Relaxed point defects in Hf12Sc7ZrMo4N24 (C2)

Each is one defect in a periodic cell, named by the atoms that it adds and removes. Nearby atoms may have rearranged, and its site needn't be the most stable one. Unless it was free, the lattice is the bulk crystal's, which may come from another functional.

One interstitial H atom (HHf12Mo4N24Sc7Zr), relaxed in r2SCAN with the lattice free:
49
Lattice="-6.916 -4.7595 0.0091 13.8324 -0.0005 -0.0173 7.2529 9.5185 8.2626" pbc="T T T"
Zr 0.018 -3.268 0.017
Sc 6.921 -1.54 0
Hf -0.002 0.011 0.023
H 7.975 -0.024 0.25
N 2.269 -3.056 0.543
N 9.186 -1.704 0.535
N 2.128 -0.001 0.461
Mo 4.386 0.005 0.943
Hf 4.383 -3.134 1.038
Hf -2.538 -1.619 1.052
N -0.361 -1.666 1.495
N 13.462 1.658 1.475
N 6.491 -0.003 1.758
Hf 8.713 -0.015 2.023
Sc 1.816 -1.541 2.081
Sc 1.816 1.538 2.068
N 10.835 -0.001 2.51
N 4.017 -1.61 2.61
N 4.022 1.61 2.614
Mo -0.734 -0.012 3.032
Hf 6.177 1.608 3.127
Hf 13.096 3.149 3.102
N 8.353 1.633 3.539
N 15.271 3.116 3.52
N 1.513 -0.003 3.65
Sc 10.533 1.54 4.111
Sc 3.617 3.212 4.119
Hf 10.542 4.759 4.186
N 12.662 4.757 4.611
N -1.089 1.619 4.68
N 5.826 3.133 4.682
Hf 1.077 1.627 5.148
Mo 14.93 4.747 5.109
Hf 7.988 3.134 5.156
N 10.159 3.088 5.615
N 10.155 6.434 5.61
N 3.327 4.759 5.706
Sc 12.347 3.218 6.19
Hf 5.424 4.748 6.191
Sc 12.34 6.299 6.202
N 7.55 4.753 6.535
N 14.564 6.38 6.739
N 0.723 3.127 6.758
Mo 9.881 4.764 7.114
Hf 16.732 6.363 7.214
Hf 9.824 7.931 7.218
N 5.074 6.413 7.682
N 11.994 7.864 7.677
N 12.059 4.756 7.795
